Relaxed surfaces of Sr3WO6 (Cc)

Miller indices refer to the conventional cell with roughly a = 10.2 Å, b = 17.9 Å, c = 10.3 Å, beta = 108.5°. A slab's termination, or an adsorbate's site, needn't be the most stable one. Unless it was free, the lattice is the bulk crystal's, which may come from another functional.

A (010) slab (72 O, 36 Sr and 12 W atoms), relaxed in r2SCAN with the first 69 atoms held:
120
Lattice="10.0742 0 0 3.2583 9.6467 0 0 0 33.1476" pbc="T T F"
Sr 13.312 9.629 11.903
Sr 6.349 0.941 12.036
Sr 5.842 4.383 12.048
W 2.834 2.39 12.207
O 7.96 5.999 12.217
W 9.508 7.162 12.163
Sr 6.046 7.856 12.335
O 10.976 8.387 12.268
Sr 9.535 3.609 12.39
Sr 2.661 5.942 12.561
O 8.347 8.564 12.797
O 2.274 0.796 13.134
O 4.491 2.466 13.248
O 1.965 3.568 13.471
O 8.919 1.335 13.665
O 3.606 7.967 13.72
O 5.18 5.845 13.815
O 7.285 3.634 13.956
O 9.992 6.576 13.966
Sr 4.301 0.275 14.655
O 6.558 1.014 14.766
O 6.157 8.026 14.911
Sr 11.302 8.603 14.877
Sr 7.67 6.031 14.975
W 7.919 2.291 15.059
W 4.511 7.114 15.208
Sr 1.004 1.208 15.292
O 9.565 3.203 15.355
Sr 4.636 3.779 15.39
O 3.15 5.837 15.5
Sr 10.967 5.098 15.611
O 3.325 1.752 16.301
O 3.877 8.457 16.31
O 8.588 1.021 16.451
O 7.014 3.143 16.546
O 5.511 6.158 16.601
O 8.631 8.392 16.795
O 11.157 7.289 17.018
O 8.941 5.619 17.133
O 1.68 3.741 17.469
Sr 6.069 1.119 17.705
Sr 9.454 3.032 17.931
Sr 6.127 8.433 17.876
O 1.294 1.176 18.049
O 4.309 3.563 17.998
W 2.842 2.339 18.103
W 9.5 7.213 18.059
Sr 2.941 5.764 18.23
Sr 12.508 9.206 18.218
Sr 6.645 4.805 18.364
O 3.847 0.867 18.811
O 7.924 7.129 19.141
O 10.073 8.832 19.068
O 4.105 7.716 19.211
O 10.558 6.238 19.341
O 8.929 1.415 19.772
O 2.476 2.893 19.901
O 6.295 2.306 19.971
O 8.443 4.008 20.044
O 5.476 5.69 20.301
Sr 8.274 9.629 20.749
Sr 1.312 0.941 20.882
Sr 10.879 4.383 20.894
W 4.471 7.162 21.009
W 7.871 2.39 21.054
O 2.923 5.999 21.063
O 5.938 8.387 21.114
Sr 4.498 3.609 21.236
Sr 11.083 7.856 21.181
O 3.319 8.291 8.175
O 6.028 7.445 8.285
O 2.765 2.144 8.355
O 9.42 2.892 8.546
Sr 0.776 0.903 8.631
O 6.991 3.905 8.619
O 3.626 5.646 8.625
O 6.396 1.338 8.767
Sr 4.622 3.442 8.892
Sr 3.918 0.043 9.127
W 4.417 7.223 9.235
W 7.814 2.387 9.283
Sr 1.621 4.08 9.427
Sr 7.599 6.069 9.444
Sr 11.309 8.174 9.487
O 8.664 0.783 9.986
O 5.093 8.935 10.214
O 9.024 7.858 10.356
O 5.533 6.17 10.54
O 3.101 7.373 10.681
O 4.018 1.46 11.011
O 7.572 2.956 11.02
O 1.198 2.325 11.15
O 3.365 3.99 11.182
O 10.487 5.767 11.248
Sr 7.745 5.965 21.417
O 3.301 8.596 21.649
O 7.36 0.821 21.979
O 9.596 2.484 22.087
O 6.994 3.608 22.236
O 3.914 1.434 22.494
O 8.708 8.058 22.505
O 10.254 5.839 22.616
O 4.87 6.628 22.853
Sr 9.307 0.491 23.6
O 4.031 3.777 23.584
Sr 6.442 8.313 23.613
O 1.746 0.785 23.733
Sr 2.494 5.811 23.734
O 11.065 8.164 23.864
W 2.999 2.172 23.999
O 7.909 5.933 24.012
Sr 6.101 0.706 24.172
Sr 9.437 3.855 24.214
W 9.502 7.083 24.157
O 1.682 3.396 24.335
Sr 6.252 4.197 24.424
O 7.739 2.262 24.792
O 8.574 8.271 25.165
O 10.381 5.962 25.264
O 3.96 1.622 25.367

A (010) slab (72 O, 36 Sr and 12 W atoms), relaxed in r2SCAN with the first 60 atoms held:
120
Lattice="10.0742 0 0 3.2583 9.6467 0 0 0 32.662" pbc="T T F"
W 4.511 7.114 11.982
Sr 1.004 1.208 12.066
O 9.565 3.203 12.13
Sr 4.636 3.779 12.164
O 3.15 5.837 12.275
Sr 10.967 5.098 12.385
O 3.325 1.752 13.075
O 3.877 8.457 13.085
O 8.588 1.021 13.226
O 7.014 3.143 13.321
O 5.511 6.158 13.376
O 8.631 8.392 13.57
O 11.157 7.289 13.793
O 8.941 5.619 13.907
O 1.68 3.741 14.244
Sr 6.069 1.119 14.48
Sr 9.454 3.032 14.706
Sr 6.127 8.433 14.651
O 1.294 1.176 14.824
O 4.309 3.563 14.773
W 9.5 7.213 14.833
W 2.842 2.339 14.878
Sr 2.941 5.764 15.005
Sr 12.508 9.206 14.993
Sr 6.645 4.805 15.138
O 3.847 0.867 15.586
O 10.073 8.832 15.843
O 7.924 7.129 15.916
O 4.105 7.716 15.986
O 10.558 6.238 16.116
O 8.929 1.415 16.546
O 6.295 2.306 16.746
O 2.476 2.893 16.676
O 8.443 4.008 16.819
O 5.476 5.69 17.076
Sr 8.274 9.629 17.524
Sr 1.312 0.941 17.657
Sr 10.879 4.383 17.669
W 7.871 2.39 17.829
O 2.923 5.999 17.838
W 4.471 7.162 17.784
O 5.938 8.387 17.889
Sr 4.498 3.609 18.011
Sr 11.083 7.856 17.956
Sr 7.698 5.942 18.182
O 3.309 8.564 18.418
O 7.312 0.796 18.755
O 9.528 2.466 18.869
O 7.002 3.568 19.092
O 3.882 1.335 19.286
O 8.643 7.967 19.341
O 10.217 5.845 19.436
O 2.248 3.634 19.577
O 4.954 6.576 19.587
Sr 9.338 0.275 20.277
O 1.521 1.014 20.387
O 11.194 8.026 20.532
Sr 6.265 8.603 20.498
Sr 2.633 6.031 20.596
W 2.882 2.291 20.68
O 3.397 0.95 7.814
O 7.626 2.349 8.038
O 3.512 3.789 8.084
O 1.028 2.157 8.176
Sr 9.158 0.617 8.277
Sr 5.739 0.845 8.315
O 10.636 5.85 8.411
O 10.575 8.5 8.455
Sr 6.024 4.094 8.788
O 8.048 5.991 8.837
W 2.743 2.291 8.931
W 9.508 7.106 9.13
Sr 9.542 3.69 9.164
Sr 5.842 8.405 9.154
Sr 2.792 5.616 9.443
O 8.206 8.496 9.475
O 4.543 2.321 9.939
O 2.349 0.828 10.191
O 1.928 3.578 10.306
O 8.952 1.261 10.546
O 3.572 7.89 10.464
O 5.196 5.783 10.56
O 7.355 3.693 10.741
O 9.954 6.813 10.872
Sr 4.382 0.267 11.48
O 6.582 1.016 11.616
O 6.141 8.015 11.646
Sr 11.457 8.7 11.73
W 7.921 2.293 11.822
Sr 7.572 6.006 11.801
W 9.55 7.117 20.84
Sr 5.943 1.183 20.861
Sr 9.828 3.877 20.932
O 4.512 3.192 21.016
O 8.211 5.839 21.046
Sr 6.011 5.09 21.182
O 8.325 1.99 21.79
O 8.984 8.517 21.921
O 3.566 0.959 22.102
O 10.582 6.084 22.116
O 1.943 3.066 22.198
O 3.557 8.402 22.356
O 3.978 5.652 22.471
O 6.172 7.144 22.723
Sr 1.163 0.792 23.219
O 6.577 3.672 23.187
W 7.879 2.283 23.532
Sr 4.213 3.582 23.508
Sr 11.171 8.514 23.498
W 4.372 7.114 23.731
O 6.419 1.168 23.825
Sr 7.653 8.917 23.874
O 8.946 3.677 24.207
O 9.007 1.027 24.251
Sr 7.368 5.668 24.347
Sr 10.787 5.441 24.385
O 2.657 6.981 24.486
O 9.255 7.172 24.624
O 5.142 8.613 24.578
O 5.026 5.773 24.848

A (13-1) slab (108 O, 54 Sr and 18 W atoms), relaxed in r2SCAN with the first 65 atoms held:
180
Lattice="11.8116 0 0 -3.0917 15.1846 0 0 0 29.5954" pbc="T T F"
Sr 2.257 0.685 12.092
Sr -0.209 5.154 12.087
Sr 8.604 10.057 12.309
Sr 5.816 5.97 12.493
Sr 8.163 0.128 12.868
Sr 2.817 10.703 12.951
O 4.656 8.362 13.251
Sr 5.885 11.988 13.34
O 3.477 13.326 13.317
O -1.026 9.889 13.411
O 2.956 2.465 13.504
Sr -0.445 12.345 13.528
O -2.604 14.957 13.462
Sr 5.494 2.423 13.61
O 7.386 4.376 13.587
Sr 8.885 6.751 13.585
O 10.027 4.37 13.7
O 8.506 12.319 13.723
O 4.057 4.825 13.841
O -0.306 7.22 13.776
O 1.033 14.617 13.827
Sr 2.554 7.044 13.862
Sr -0.411 2.124 14.027
O 6.903 9.809 14.042
O 8.862 2.038 14.101
O 1.236 4.649 14.073
O 1.419 9.213 14.267
O 6.635 14.117 14.297
O 6.483 0.463 14.84
W 2.699 3.798 14.819
W 8.604 3.711 14.94
O 6.476 7.158 14.86
W -0.363 8.824 14.859
W 5.497 8.817 14.909
O 4.505 10.544 14.905
W 2.498 13.905 14.871
W 8.45 13.86 14.894
O 1.657 12.189 14.973
O 9.634 8.341 15.293
O -1.58 13.425 15.453
Sr 2.588 0.478 15.696
O 4.121 2.835 15.842
O 8.81 5.404 15.789
O 11.388 0.286 15.919
O 1.48 2.73 15.884
Sr -0.5 5.436 15.89
O 4.033 8.057 15.918
O 7.142 3.277 15.986
Sr 8.708 10.57 15.955
O 2.904 5.145 16.15
Sr 5.406 5.251 16.148
O -0.516 10.311 16.055
O 3.904 13.403 16.089
Sr 8.801 0.274 16.196
O 9.962 3.114 16.227
Sr 2.496 10.162 16.308
O 0.395 7.82 16.357
O 7.786 12.831 16.368
O 1.506 14.456 16.508
O 6.391 9.346 16.569
Sr 8.071 7.372 16.885
Sr 5.605 11.841 16.881
Sr 5.697 1.559 17.102
Sr -0.182 12.657 17.287
Sr 2.165 6.816 17.662
Sr -0.923 8.549 8.069
Sr 8.575 14.72 8.053
Sr 9.061 4.055 8.432
O 10.471 1.616 8.527
O 5.069 3.145 8.477
O 9.74 6.473 8.509
O 2.946 5.864 8.729
O -1.522 13.041 8.661
O 6.001 10.893 8.782
Sr 3.364 0.053 8.871
Sr 0.571 5.302 8.857
O 3.624 8.62 8.901
Sr 5.448 5.52 8.994
O 7.046 7.518 8.995
O 1.171 12.939 8.978
O 1.068 2.947 9.124
O 0.97 7.704 9.07
O -0.14 10.561 9.129
Sr 8.471 11.177 9.088
O 4.17 13.056 9.115
O 7.046 13.355 9.062
O 5.752 0.491 9.177
Sr 2.505 10.781 9.328
Sr 8.398 0.312 9.427
O 7.512 2.587 9.39
O 9.272 8.939 9.735
W 5.679 2.226 9.915
W 2.74 7.361 9.894
W 5.561 12.24 9.937
W 8.548 7.105 10.019
W -0.292 12.257 9.965
O 0.658 0.436 10.053
W -0.286 2.134 10.132
O 10.606 3.868 10.156
O 7.905 5.33 10.182
O 3.918 1.678 10.574
Sr 5.588 8.97 10.569
O 4.355 6.771 10.748
O 4.378 11.198 11.03
O -1.807 11.792 11.033
O -0.125 13.915 10.966
O 5.478 3.802 11.072
O 1.695 6.033 11.06
O 7.062 11.406 11.102
Sr 2.401 13.961 11.132
O 10.077 1.339 11.196
Sr 2.954 3.895 11.18
O 2.344 8.687 11.233
O 10.02 6.862 11.26
O 1.022 11.56 11.323
O 5.699 13.674 11.261
Sr -0.062 8.785 11.379
O 6.622 1.362 11.549
Sr 8.23 13.754 11.478
Sr 8.463 3.324 11.626
O 7.568 7.709 11.601
O 0.62 2.644 11.739
Sr -0.037 2.206 17.74
O -1.299 15.086 18.067
O 7.714 1.213 18.231
Sr 3.01 3.564 18.193
O 0.635 4.841 18.161
O 8.992 9.211 18.172
O 5.545 3.787 18.408
O 6.477 6.373 18.399
Sr -0.392 9.235 18.362
Sr 2.92 13.389 18.419
O 3.988 11.132 18.458
Sr 8.616 3.603 18.567
O 1.365 11.068 18.631
O 5.464 13.778 18.605
O 9.927 5.848 18.718
O 7.046 11.083 18.737
O -1.954 11.683 18.652
Sr 8.275 13.637 18.696
O 3.983 1.324 18.83
Sr 5.433 8.786 18.831
O 10.252 0.707 18.861
O 3.814 5.771 18.925
O 2.876 8.768 18.853
O 0.47 7.183 19.586
W 8.521 0.208 19.72
W 2.601 0.343 19.707
W 5.511 5.291 19.713
W 8.492 10.309 19.655
O 1.566 2.015 19.828
W -0.336 5.347 19.79
O 0.514 13.868 19.751
O 10.86 3.579 19.899
W 2.74 10.41 19.909
O 3.638 14.985 20.319
Sr 5.923 2.206 20.406
O 7.13 4.588 20.383
Sr 8.321 6.711 20.445
O 7.496 9.017 20.447
Sr 5.64 12.04 20.533
O -1.635 9.77 20.589
O 8.546 1.798 20.68
O 2.838 12.128 20.735
O -1.907 14.685 20.681
O 5.379 6.762 20.813
Sr 2.889 7.123 20.762
O 4.317 9.909 20.758
Sr -1.094 12.221 20.761
O 4.484 4.107 20.893
O 8.334 11.753 20.862
Sr 11.12 1.348 20.979
O 1.214 5.069 20.963
O 6.411 14.471 21.004
O 1.608 9.537 21.117
O 10.492 6.082 21.285
O 3.597 0.894 21.405
Sr -0.308 8.18 21.618
Sr 1.947 14.133 21.625
Sr 2.537 3.185 21.653

A (001) slab (72 O, 36 Sr and 12 W atoms), relaxed in r2SCAN with the first 62 atoms held:
120
Lattice="10.0742 0 0 5.0371 8.8463 0 0 0 34.4007" pbc="T T F"
Sr 11.116 3.946 12.231
Sr 6.795 1.193 12.523
Sr 5.991 7.508 12.946
O 13.63 8.358 13.32
Sr 4.786 4.167 13.549
O 1.83 2.087 13.588
O 7.435 5.6 13.695
Sr 9.685 7.166 13.719
O 4.459 1.558 13.765
O 12.188 6.086 13.76
O 9.715 4.201 14.126
O 7.163 3.01 14.185
Sr 9.603 1.625 14.296
O 7.663 8.501 14.435
O 4.641 6.308 14.863
W 13.058 7.349 14.939
W 2.991 1.453 14.99
W 8.069 4.498 15.038
O 11.482 8.431 15.023
O 3.475 3.256 15.576
O 14.115 8.631 15.914
O 9.069 5.891 15.994
Sr 11.228 4.265 16.121
O 1.444 1.507 16.153
Sr 6.219 1.851 16.21
O 8.737 3.105 16.307
O 6.707 4.79 16.315
Sr 6.498 7.52 16.388
O 3.996 0.745 16.462
O 12.498 6.423 16.533
Sr 4.45 4.901 17.054
Sr 10.203 7.654 17.347
Sr 9.399 1.338 17.769
O 6.964 0.488 18.144
Sr 8.194 4.68 18.373
O 5.238 6.759 18.411
Sr 3.018 1.68 18.543
O 10.843 3.246 18.518
O 5.522 2.761 18.583
O 7.867 7.288 18.588
O 3.048 4.645 18.949
O 10.571 5.836 19.009
Sr 13.011 7.221 19.12
O 0.997 0.345 19.259
O 8.049 2.538 19.686
O 4.815 0.415 19.846
W 6.392 1.498 19.762
W 6.399 7.393 19.813
W 11.477 4.349 19.861
O 6.883 5.591 20.4
O 7.449 0.215 20.737
O 2.402 2.955 20.817
Sr 4.561 4.582 20.944
Sr 9.627 6.995 21.033
O 4.852 7.339 20.976
O 10.115 4.056 21.138
O 12.145 5.741 21.131
Sr 9.906 1.326 21.211
O 7.404 8.101 21.285
O 5.832 2.424 21.356
Sr 7.858 3.946 21.877
Sr 3.536 1.193 22.17
Sr 13.267 7.865 8.124
Sr 2.432 1.494 8.231
O 0.246 0.296 8.473
Sr 10.063 4.634 8.7
O 4.055 3.205 8.826
O 8.59 6.595 8.781
O 8.738 2.596 8.858
Sr 6.342 2.013 9.082
O 11.204 7.113 9.094
O 3.989 5.989 9.275
O 4.194 0.348 9.424
O 6.356 4.54 9.358
Sr 6.344 7.105 9.541
O 11.19 2.64 9.819
O 8.074 0.339 10.107
W 9.67 1.436 10.088
W 4.63 4.417 10.103
W 9.624 7.45 10.104
O 9.972 5.592 10.892
O 0.723 0.286 11.052
O 5.574 2.897 11.179
O 8.095 7.465 11.288
O 3.277 4.155 11.387
Sr 12.797 6.888 11.449
Sr 7.717 4.574 11.505
O 5.373 5.712 11.491
Sr 3.259 1.328 11.642
O 9.078 2.366 11.622
O 10.623 8.186 11.58
Sr 12.825 7.444 22.652
O 10.521 8.324 22.992
Sr 11.555 4.265 23.238
O 3.814 5.244 23.296
O 1.286 1.729 23.422
O 8.742 2.417 23.354
O 9.313 5.912 23.408
Sr 6.238 7.144 23.396
O 6.313 4.629 23.576
O 4.213 2.701 23.919
O 14.449 8.722 23.871
Sr 6.437 1.616 24.105
O 8.166 8.273 24.29
W 9.808 7.436 24.609
W 9.939 1.626 24.717
W 4.698 4.422 24.827
O 11.711 6.718 24.879
Sr 8.083 4.394 25.276
O 10.371 3.385 25.359
O 5.098 6.105 25.528
O 5.241 0.067 25.655
Sr 3.137 1.441 25.696
O 8.35 1.501 25.739
O 5.898 3.435 25.823
O 3.199 4.103 25.917
O 0.792 0.676 25.996
Sr 13.726 7.945 26.021
O 9.312 6.328 26.071
Sr 11.296 5.148 26.61

A (10-1) slab (108 O, 54 Sr and 18 W atoms), relaxed in r2SCAN with the first 66 atoms held:
180
Lattice="11.8116 0 0 0 17.6927 0 0 0 27.7375" pbc="T T F"
O 1.691 0.488 11.814
O 3.577 2.538 11.81
O 9.483 6.308 11.81
O 7.597 8.358 11.814
Sr 8.977 10.471 12.076
Sr 3.071 16.068 12.076
O 8.481 1.558 12.295
Sr 11.493 1.851 12.321
Sr 5.587 6.995 12.321
O 2.576 7.288 12.295
O 8.902 13.048 12.265
Sr 11.404 13.111 12.35
Sr 5.498 13.428 12.35
O 2.996 13.491 12.265
Sr 5.894 1.326 12.447
Sr 11.8 7.52 12.447
Sr 2.647 10.526 12.475
Sr 8.553 16.013 12.475
O 11.598 10.353 12.568
O 5.692 16.186 12.568
O 5.955 4.056 12.66
Sr 8.494 4.167 12.686
Sr 2.588 4.68 12.686
O 0.05 4.79 12.66
O 6.568 11.27 13.15
O 0.662 15.269 13.15
O 4.749 9.261 13.191
O 10.654 17.278 13.191
Sr 2.79 1.338 14.019
Sr 8.696 7.508 14.019
O 10.385 3.01 14.261
O 1.215 3.105 14.322
O 7.121 5.741 14.322
O 4.479 5.836 14.261
O 9.726 10.934 14.364
O 3.82 15.605 14.364
O 4.972 0.345 14.525
W 5.698 4.349 14.508
W 11.604 4.498 14.508
O 10.878 8.501 14.525
O 1.512 9.591 14.475
W 5.589 10.344 14.526
W 11.542 10.299 14.503
O 4.125 11.607 14.496
Sr 8.163 12.792 14.504
Sr 2.257 13.747 14.504
O 10.031 14.932 14.496
W 5.636 16.24 14.503
W 11.495 16.195 14.526
O 7.417 16.948 14.475
O 0.488 12.102 14.56
O 6.393 14.437 14.56
O 7.056 2.955 14.773
O 4.236 3.246 14.766
O 10.141 5.6 14.766
O 1.15 5.891 14.773
O 6.996 9.062 14.828
O 1.09 17.477 14.828
Sr 8.815 1.193 14.919
Sr 2.909 7.654 14.919
O 4.598 9.334 15.928
O 6.483 11.384 15.924
O 0.578 15.155 15.924
O 10.503 17.205 15.928
Sr 0.072 1.625 16.19
Sr 5.978 7.221 16.19
O 11.007 9.471 7.868
O 5.101 17.068 7.868
Sr 5.665 1.641 7.998
Sr 11.571 7.206 7.998
O 0.066 4.401 8.071
O 5.972 4.445 8.071
O 5.645 10.65 8.248
O 11.551 15.889 8.248
Sr 8.789 10.184 8.399
Sr 2.883 16.355 8.399
O 8.76 1.715 8.463
Sr 11.507 1.994 8.526
Sr 5.601 6.852 8.526
O 2.854 7.131 8.463
Sr 3.413 10.384 8.497
O 2.721 12.81 8.494
O 8.627 13.729 8.494
Sr 9.319 16.155 8.497
Sr 8.268 4.282 8.577
Sr 2.362 4.565 8.577
Sr 5.909 12.882 8.741
Sr 0.003 13.657 8.741
O 1.653 0.602 9.1
O 3.623 2.496 9.09
O 9.528 6.35 9.09
O 7.559 8.244 9.1
Sr 11.796 10.162 10.003
Sr 5.89 16.377 10.003
O 10.219 12.036 10.054
O 4.313 14.503 10.054
O 6.789 1.989 10.196
O 0.883 6.857 10.196
O 7.658 11.697 10.181
O 1.752 14.842 10.181
O 10.443 0.766 10.327
O 4.537 8.08 10.327
O 2.205 9.239 10.34
W 2.845 13.25 10.337
W 8.751 13.289 10.337
O 8.111 17.3 10.34
W 8.647 1.432 10.378
W 2.641 1.534 10.442
O 1.219 2.884 10.45
Sr 5.278 3.95 10.367
Sr 11.184 4.896 10.367
O 7.125 5.962 10.45
W 8.547 7.312 10.442
W 2.741 7.414 10.378
O 3.964 0.143 10.531
O 9.428 3.246 10.528
O 3.522 5.601 10.528
O 9.87 8.703 10.531
O 4.165 11.819 10.566
O 1.295 12.215 10.647
O 7.2 14.324 10.647
O 10.07 14.72 10.566
Sr 5.945 10.007 10.797
Sr 0.039 16.532 10.797
O 0.034 4.204 16.408
Sr 2.649 4.306 16.371
Sr 8.555 4.541 16.371
O 5.94 4.642 16.408
O 11.398 10.411 16.44
O 5.493 16.128 16.44
O 2.614 1.694 16.499
O 8.52 7.153 16.499
Sr 5.597 1.761 16.65
Sr 11.503 7.086 16.65
Sr 8.502 10.081 16.557
Sr 2.596 16.458 16.557
Sr 2.456 10.433 16.703
Sr 8.362 16.106 16.703
O 9.002 12.516 16.753
Sr 11.407 13.183 16.763
Sr 5.501 13.356 16.763
O 3.096 14.023 16.753
O 7.655 0.684 17.024
O 9.641 2.387 17.043
O 3.735 6.46 17.043
O 1.749 8.163 17.024
O 1.256 0.277 18.054
O 7.161 8.57 18.054
O 3.896 11.974 18.113
O 9.801 14.565 18.113
O 3.936 2.953 18.215
O 9.842 5.893 18.215
W 2.655 1.56 18.36
W 8.561 7.286 18.36
O 1.32 12.07 18.392
W 8.575 13.088 18.427
W 2.669 13.451 18.427
O 7.226 14.469 18.392
W 8.677 1.67 18.465
W 2.771 7.176 18.465
Sr 5.389 10.138 18.54
Sr 11.295 16.401 18.54
O 7.222 11.861 18.619
O 1.316 14.678 18.619
O 7.101 2.593 18.722
O 1.195 6.253 18.722
O 3.882 0.264 18.818
O 9.788 8.583 18.818
Sr 11.433 4.211 19.009
Sr 5.527 4.635 19.009
O 3.246 8.855 19.021
Sr 11.389 10.445 18.997
Sr 5.483 16.094 18.997
O 9.152 17.684 19.021
O 1.523 2.607 19.281
O 7.429 6.239 19.281
O 9.79 12.23 19.468
O 3.884 14.309 19.468
O 9.691 2.606 19.635
O 3.785 6.24 19.635

A (100) slab (108 O, 54 Sr and 18 W atoms), relaxed in r2SCAN with the first 66 atoms held:
180
Lattice="10.1821 0 0 0 17.6927 0 0 0 29.7167" pbc="T T F"
Sr 6.934 4.901 12.327
Sr 1.843 12.792 12.327
Sr 2.548 7.508 12.472
Sr 7.639 10.185 12.472
Sr 1.891 1.193 13.098
Sr 6.982 16.5 13.098
O 7.968 6.759 13.507
O 2.877 10.934 13.507
O 9.462 0.415 13.566
O 4.371 17.278 13.566
Sr 5.568 1.851 13.732
Sr 0.402 4.582 13.677
Sr 5.493 13.111 13.677
Sr 0.477 15.842 13.732
O 8.04 2.761 13.832
O 2.949 14.932 13.832
O 3.348 3.01 13.979
O 0.339 7.339 13.962
O 5.43 10.353 13.962
O 8.439 14.683 13.979
O 2.796 5.6 14.08
Sr 5.647 7.52 14.054
Sr 0.556 10.172 14.054
O 7.888 12.093 14.08
O 5.511 4.79 14.229
O 0.42 12.902 14.229
O 3.425 8.501 14.533
O 8.516 9.191 14.533
W 8.878 1.498 15.033
O 0.385 2.424 15.013
O 5.476 15.269 15.013
W 3.787 16.195 15.033
O 7.162 0.488 15.057
W 3.866 4.498 15.11
W 8.924 7.393 15.057
W 3.833 10.299 15.057
W 8.957 13.195 15.11
O 2.071 17.205 15.057
O 9.325 5.591 15.702
O 4.234 12.102 15.702
O 4.855 3.105 16.15
O 7.294 7.288 16.055
O 2.203 10.404 16.055
O 9.946 14.587 16.15
Sr 2.099 7.166 16.219
Sr 7.19 10.526 16.219
O 9.464 0.215 16.347
Sr 2.672 1.625 16.327
Sr 6.985 4.68 16.295
Sr 1.894 13.013 16.295
Sr 7.763 16.068 16.327
O 4.373 17.477 16.347
O 2.475 4.201 16.377
O 4.452 5.891 16.363
O 9.543 11.801 16.363
O 7.566 13.491 16.377
O 9.997 8.101 16.479
O 4.906 9.591 16.479
O 8.276 2.538 16.578
O 3.185 15.155 16.578
Sr 0.231 3.946 17.099
Sr 5.322 13.747 17.099
Sr 6.028 1.338 17.244
Sr 0.936 16.354 17.244
Sr 5.37 7.654 17.871
Sr 0.279 10.039 17.871
Sr 8.978 0.996 8.114
Sr 8.433 7.703 8.596
Sr 3.34 9.965 8.59
O 9.143 16.379 8.676
O 6.094 8.604 8.826
O 1.005 9.087 8.817
O 4.562 2.391 8.906
Sr 6.15 4.211 8.972
O 4.633 6.146 9.011
O 9.784 11.583 9.033
Sr 1.572 13.543 8.994
O 1.528 15.957 9.021
Sr 2.197 6.669 9.141
Sr 7.309 11.082 9.121
O 7.003 1.356 9.189
O 9.458 3.209 9.163
O 9.98 5.957 9.238
O 4.877 11.679 9.248
O 1.921 4.145 9.269
O 6.867 13.615 9.262
O 4.041 14.295 9.39
Sr 2.234 1.668 9.543
Sr 6.933 16.112 9.564
O 4.797 17.401 9.732
O 0.088 0.594 9.959
O 7.086 6.393 10.108
W 0.287 4.352 10.176
W 5.447 7.409 10.214
O 3.701 8.364 10.241
O 8.783 9.338 10.213
W 0.355 10.306 10.211
O 2.04 11.258 10.152
W 5.286 13.288 10.225
W 0.19 16.369 10.201
W 5.373 1.363 10.268
O 0.563 14.443 10.891
O 5.896 3.201 11.075
O 1.424 5.764 11.303
O 6.538 11.927 11.287
O 8.778 16.097 11.252
O 3.79 1.574 11.361
O 1.028 3.008 11.449
O 5.96 14.733 11.461
Sr 3.625 16.006 11.474
Sr 8.705 1.79 11.556
Sr 3.455 4.16 11.644
O 9.201 4.628 11.562
Sr 9.464 7.198 11.633
O 6.031 8.584 11.589
O 0.918 9.068 11.574
Sr 8.517 13.547 11.6
O 1.369 16.926 11.629
O 6.482 0.672 11.672
O 4.811 6.317 11.705
Sr 4.36 10.452 11.654
O 9.913 11.352 11.723
O 4.123 12.897 11.674
O 7.97 9.406 18.282
O 2.838 8.377 18.401
O 6.501 15.389 18.387
O 1.275 2.396 18.538
Sr 3.815 4.217 18.472
Sr 8.967 7.037 18.496
Sr 9.004 13.426 18.451
O 1.42 6.021 18.599
Sr 4.044 10.767 18.631
O 3.878 1.661 18.674
O 6.485 11.671 18.739
O 9.036 16.196 18.742
O 6.218 3.47 18.824
O 8.831 4.543 18.783
O 1.749 11.727 18.828
O 1.133 14.307 18.845
O 3.864 13.533 18.9
O 6.729 6.104 19.002
Sr 9.167 1.139 19.057
Sr 4.132 16.31 19.127
O 1.907 17.459 19.104
O 6.818 0.207 19.251
W 2.21 7.31 19.808
O 0.491 8.301 19.805
O 5.704 9.275 19.754
O 3.884 6.376 19.929
W 7.333 10.296 19.881
O 9.093 11.186 19.917
W 2.389 1.425 19.964
W 7.317 4.469 19.988
W 2.288 13.363 20.016
W 7.416 16.145 19.982
Sr 0.345 3.981 20.544
O 8.019 14.35 20.541
O 2.834 3.238 20.646
Sr 5.685 1.743 20.7
O 8.068 2.933 20.707
Sr 5.535 13.319 20.693
Sr 0.571 16.145 20.705
O 0.803 1.38 20.915
Sr 1.425 10.518 20.94
O 3.357 11.99 20.88
O 2.787 14.902 20.874
O 5.863 15.879 20.914
O 3.564 0.598 21.083
O 8.354 5.776 21.094
Sr 6.146 7.296 21.061
O 7.971 8.893 21.067
O 8.491 17.042 21.155
O 5.897 4.645 21.28
O 1.459 6.031 21.306
O 2.625 8.406 21.26
O 0.909 12.945 21.289
O 6.866 11.389 21.374
Sr 9.774 7.44 21.84
Sr 8.827 12.613 21.827
Sr 3.548 5.022 21.871
